Relaxed structures from a DFT study of CH2NH adsorbed on Si-terminated tetragonal MoSi2(112)

They can include metastable forms and reference structures, such as a clean host or a free molecule. Learned potentials proposed many of the starting structures, and made any amorphous part.

A slab (CH3Mo24NSi60), relaxed in rev-vdW-DF2 with the first 48 atoms held:
89
Lattice="12.8556 0 0 -3.222 9.6417 0 0 0 25" pbc="T T F"
Si 3.178 3.18 6
Si 9.606 3.18 6
Si -0.039 6.394 6
Si 6.389 6.394 6
Si 3.172 9.608 6
Si 9.6 9.608 6
Si 5.609 2.397 6.673
Si 12.036 2.397 6.673
Si 2.392 5.611 6.673
Si 8.82 5.611 6.673
Si -0.825 8.825 6.673
Si 5.603 8.825 6.673
Mo 1.581 1.583 7.321
Mo 8.009 1.583 7.321
Mo 4.793 4.797 7.321
Mo 11.22 4.797 7.321
Mo 1.576 8.011 7.321
Mo 8.004 8.011 7.321
Si 3.982 0.769 7.968
Si 10.41 0.769 7.968
Si 0.765 3.983 7.968
Si 7.193 3.983 7.968
Si 3.977 7.197 7.968
Si 10.404 7.197 7.968
Si 3.196 3.199 8.641
Si 9.624 3.199 8.641
Si -0.02 6.413 8.641
Si 6.407 6.413 8.641
Si 3.191 9.627 8.641
Si 9.619 9.627 8.641
Mo 5.597 2.385 9.289
Mo 12.024 2.385 9.289
Mo 2.38 5.599 9.289
Mo 8.808 5.599 9.289
Mo -0.836 8.813 9.289
Mo 5.591 8.813 9.289
Si 1.57 1.571 9.937
Si 7.997 1.571 9.937
Si 4.781 4.785 9.937
Si 11.209 4.785 9.937
Si 1.564 7.999 9.937
Si 7.992 7.999 9.937
Si 4 0.787 10.609
Si 10.428 0.787 10.609
Si 0.784 4.001 10.609
Si 7.212 4.001 10.609
Si 3.995 7.215 10.609
Si 10.423 7.215 10.609
Mo 3.189 9.612 11.249
Mo 3.189 3.198 11.263
Mo 9.618 3.194 11.253
Mo -0.023 6.415 11.281
Mo 6.401 6.405 11.265
Mo 9.612 9.608 11.282
Si 5.615 2.402 11.843
Si 2.396 5.607 11.849
Si 12.052 2.399 11.867
Si 8.827 5.615 11.859
Si -0.856 8.843 11.925
Si 5.607 8.821 11.852
Si 1.625 8.012 12.631
Si 7.989 1.576 12.722
Si 4.803 4.791 12.727
Si 11.212 4.812 12.672
Si 7.996 8.007 12.685
Si 1.592 1.568 12.815
Mo 10.416 0.811 13.146
Mo 4.051 0.806 13.152
Mo 0.801 4.046 13.164
Mo 7.23 4.006 13.161
Mo 4.021 7.239 13.181
Mo 10.438 7.199 13.206
Si 9.612 3.188 13.833
Si 12.721 0.238 13.88
Si 3.204 3.159 13.867
Si -0.033 6.353 13.876
Si 6.427 6.422 13.858
Si 3.179 9.612 13.851
Si 5.688 2.416 14.325
Si 2.542 5.555 14.324
Si 5.583 8.952 14.349
Si 11.975 2.596 14.393
Si 8.835 5.598 14.361
Si -0.332 8.642 14.427
N 9.979 8.568 15.02
H 9.19 8.194 15.563
C -1.646 8.758 15.834
H 1.564 0.062 16.402
H -1.537 7.911 16.531

A slab (CH3Mo24NSi60), relaxed in rev-vdW-DF2 with the first 48 atoms held:
89
Lattice="12.8556 0 0 -3.222 9.6417 0 0 0 25" pbc="T T F"
Si 3.178 3.18 6
Si 9.606 3.18 6
Si -0.039 6.394 6
Si 6.389 6.394 6
Si 3.172 9.608 6
Si 9.6 9.608 6
Si 5.609 2.397 6.673
Si 12.036 2.397 6.673
Si 2.392 5.611 6.673
Si 8.82 5.611 6.673
Si -0.825 8.825 6.673
Si 5.603 8.825 6.673
Mo 1.581 1.583 7.321
Mo 8.009 1.583 7.321
Mo 4.793 4.797 7.321
Mo 11.22 4.797 7.321
Mo 1.576 8.011 7.321
Mo 8.004 8.011 7.321
Si 3.982 0.769 7.968
Si 10.41 0.769 7.968
Si 0.765 3.983 7.968
Si 7.193 3.983 7.968
Si 3.977 7.197 7.968
Si 10.404 7.197 7.968
Si 3.196 3.199 8.641
Si 9.624 3.199 8.641
Si -0.02 6.413 8.641
Si 6.407 6.413 8.641
Si 3.191 9.627 8.641
Si 9.619 9.627 8.641
Mo 5.597 2.385 9.289
Mo 12.024 2.385 9.289
Mo 2.38 5.599 9.289
Mo 8.808 5.599 9.289
Mo -0.836 8.813 9.289
Mo 5.591 8.813 9.289
Si 1.57 1.571 9.937
Si 7.997 1.571 9.937
Si 4.781 4.785 9.937
Si 11.209 4.785 9.937
Si 1.564 7.999 9.937
Si 7.992 7.999 9.937
Si 4 0.787 10.609
Si 10.428 0.787 10.609
Si 0.784 4.001 10.609
Si 7.212 4.001 10.609
Si 3.995 7.215 10.609
Si 10.423 7.215 10.609
Mo 3.189 3.184 11.261
Mo 9.631 3.205 11.305
Mo -0.029 6.41 11.26
Mo 6.395 6.4 11.262
Mo 3.175 9.62 11.261
Mo 9.619 9.615 11.281
Si 2.397 5.611 11.846
Si -0.826 8.826 11.85
Si 5.609 2.394 11.853
Si 12.012 2.41 11.893
Si 8.838 5.591 11.858
Si 5.602 8.815 11.852
Si -1.602 4.823 12.641
Si 1.589 1.581 12.702
Si 7.976 1.566 12.678
Si 4.786 4.792 12.721
Si 1.572 8.007 12.72
Si 7.978 8.015 12.707
Mo 10.439 0.794 13.142
Mo 4.013 0.809 13.178
Mo 0.806 4.012 13.152
Mo 7.248 4.018 13.181
Mo -2.415 7.239 13.174
Mo 4.008 7.234 13.179
Si 6.365 0.003 13.866
Si 3.156 3.2 13.857
Si -0.051 6.366 13.855
Si 6.324 6.448 13.855
Si 9.606 9.587 13.872
Si 9.469 3.001 14.027
Si 5.546 2.586 14.342
Si 2.376 5.698 14.319
Si 8.636 5.905 14.298
Si -0.697 8.791 14.332
Si 5.513 9.062 14.336
Si -0.574 2.246 14.43
N 10.166 3.377 15.584
C 11.399 2.752 16.074
H 9.862 4.208 16.098
H -0.847 3.483 16.626
H 11.193 1.885 16.726

A slab (CH3Mo24NSi60), relaxed in rev-vdW-DF2 with the first 48 atoms held:
89
Lattice="12.8556 0 0 -3.222 9.6417 0 0 0 25" pbc="T T F"
Si 3.178 3.18 6
Si 9.606 3.18 6
Si -0.039 6.394 6
Si 6.389 6.394 6
Si 3.172 9.608 6
Si 9.6 9.608 6
Si 5.609 2.397 6.673
Si 12.036 2.397 6.673
Si 2.392 5.611 6.673
Si 8.82 5.611 6.673
Si -0.825 8.825 6.673
Si 5.603 8.825 6.673
Mo 1.581 1.583 7.321
Mo 8.009 1.583 7.321
Mo 4.793 4.797 7.321
Mo 11.22 4.797 7.321
Mo 1.576 8.011 7.321
Mo 8.004 8.011 7.321
Si 3.982 0.769 7.968
Si 10.41 0.769 7.968
Si 0.765 3.983 7.968
Si 7.193 3.983 7.968
Si 3.977 7.197 7.968
Si 10.404 7.197 7.968
Si 3.196 3.199 8.641
Si 9.624 3.199 8.641
Si -0.02 6.413 8.641
Si 6.407 6.413 8.641
Si 3.191 9.627 8.641
Si 9.619 9.627 8.641
Mo 5.597 2.385 9.289
Mo 12.024 2.385 9.289
Mo 2.38 5.599 9.289
Mo 8.808 5.599 9.289
Mo -0.836 8.813 9.289
Mo 5.591 8.813 9.289
Si 1.57 1.571 9.937
Si 7.997 1.571 9.937
Si 4.781 4.785 9.937
Si 11.209 4.785 9.937
Si 1.564 7.999 9.937
Si 7.992 7.999 9.937
Si 4 0.787 10.609
Si 10.428 0.787 10.609
Si 0.784 4.001 10.609
Si 7.212 4.001 10.609
Si 3.995 7.215 10.609
Si 10.423 7.215 10.609
Mo 3.189 3.185 11.27
Mo 9.615 3.191 11.282
Mo -0.029 6.398 11.257
Mo 6.399 6.395 11.264
Mo 3.185 9.622 11.271
Mo 9.613 9.614 11.268
Si 5.59 2.427 11.83
Si 8.774 5.631 11.838
Si 12.018 2.39 11.87
Si 2.4 5.61 11.851
Si -0.822 8.829 11.85
Si 5.611 8.827 11.86
Si -1.542 4.787 12.609
Si 1.588 1.57 12.735
Si 8.045 1.569 12.652
Si 1.575 7.981 12.725
Si 8.035 7.99 12.735
Si 4.798 4.762 12.76
Mo 4.021 0.801 13.176
Mo 10.459 0.796 13.175
Mo 0.809 4.019 13.179
Mo 7.213 4.035 13.188
Mo -2.387 7.231 13.163
Mo 4.029 7.222 13.166
Si 3.225 3.138 13.876
Si 6.451 6.341 13.851
Si 0.018 6.371 13.859
Si 3.226 9.472 13.853
Si 9.646 9.572 13.87
Si 5.996 2.068 14.236
Si 9.354 5.23 14.166
Si -0.644 2.315 14.342
Si 9.43 2.856 14.323
Si 2.61 5.508 14.334
Si 5.939 8.634 14.345
Si -0.641 8.75 14.324
N 6.906 3.097 15.378
C 8.248 2.668 15.882
H 6.395 3.715 16.013
H 8.216 1.647 16.297
H 8.565 3.36 16.678

A slab (CH3Mo24NSi60), relaxed in rev-vdW-DF2 with the first 48 atoms held:
89
Lattice="12.8556 0 0 -3.222 9.6417 0 0 0 25" pbc="T T F"
Si 3.178 3.18 6
Si 9.606 3.18 6
Si -0.039 6.394 6
Si 6.389 6.394 6
Si 3.172 9.608 6
Si 9.6 9.608 6
Si 5.609 2.397 6.673
Si 12.036 2.397 6.673
Si 2.392 5.611 6.673
Si 8.82 5.611 6.673
Si -0.825 8.825 6.673
Si 5.603 8.825 6.673
Mo 1.581 1.583 7.321
Mo 8.009 1.583 7.321
Mo 4.793 4.797 7.321
Mo 11.22 4.797 7.321
Mo 1.576 8.011 7.321
Mo 8.004 8.011 7.321
Si 3.982 0.769 7.968
Si 10.41 0.769 7.968
Si 0.765 3.983 7.968
Si 7.193 3.983 7.968
Si 3.977 7.197 7.968
Si 10.404 7.197 7.968
Si 3.196 3.199 8.641
Si 9.624 3.199 8.641
Si -0.02 6.413 8.641
Si 6.407 6.413 8.641
Si 3.191 9.627 8.641
Si 9.619 9.627 8.641
Mo 5.597 2.385 9.289
Mo 12.024 2.385 9.289
Mo 2.38 5.599 9.289
Mo 8.808 5.599 9.289
Mo -0.836 8.813 9.289
Mo 5.591 8.813 9.289
Si 1.57 1.571 9.937
Si 7.997 1.571 9.937
Si 4.781 4.785 9.937
Si 11.209 4.785 9.937
Si 1.564 7.999 9.937
Si 7.992 7.999 9.937
Si 4 0.787 10.609
Si 10.428 0.787 10.609
Si 0.784 4.001 10.609
Si 7.212 4.001 10.609
Si 3.995 7.215 10.609
Si 10.423 7.215 10.609
Mo 3.19 3.195 11.248
Mo 6.402 6.401 11.243
Mo 9.612 3.203 11.259
Mo -0.03 6.4 11.267
Mo 3.181 9.61 11.273
Mo 9.625 9.615 11.274
Si 5.6 2.409 11.846
Si 11.997 2.428 11.827
Si 2.416 5.616 11.852
Si 8.812 5.619 11.854
Si -0.804 8.777 11.851
Si 5.592 8.834 11.856
Si 1.639 1.639 12.569
Si 8.017 8.001 12.63
Si 8.019 1.547 12.729
Si 11.244 4.775 12.742
Si 4.773 4.769 12.786
Si 1.557 8.017 12.788
Mo 10.449 0.799 13.11
Mo 3.992 0.812 13.178
Mo 0.815 4.007 13.168
Mo 7.243 4.003 13.162
Mo 4.047 7.239 13.202
Mo 10.423 7.235 13.189
Si 6.409 6.295 13.789
Si 9.646 3.065 13.882
Si 3.208 3.203 13.863
Si -0.082 6.421 13.886
Si 3.208 9.548 13.892
Si -0.421 2.051 14.173
Si -1.206 9.254 14.219
Si 5.848 2.254 14.302
Si 9.152 5.385 14.313
Si 2.331 5.785 14.315
Si 6.08 8.668 14.471
Si 9.156 9.238 14.468
N 6.883 8.473 16.025
C 8.261 8.94 16.202
H 11.519 0.282 16.709
H 6.621 7.711 16.651
H 8.826 8.216 16.81
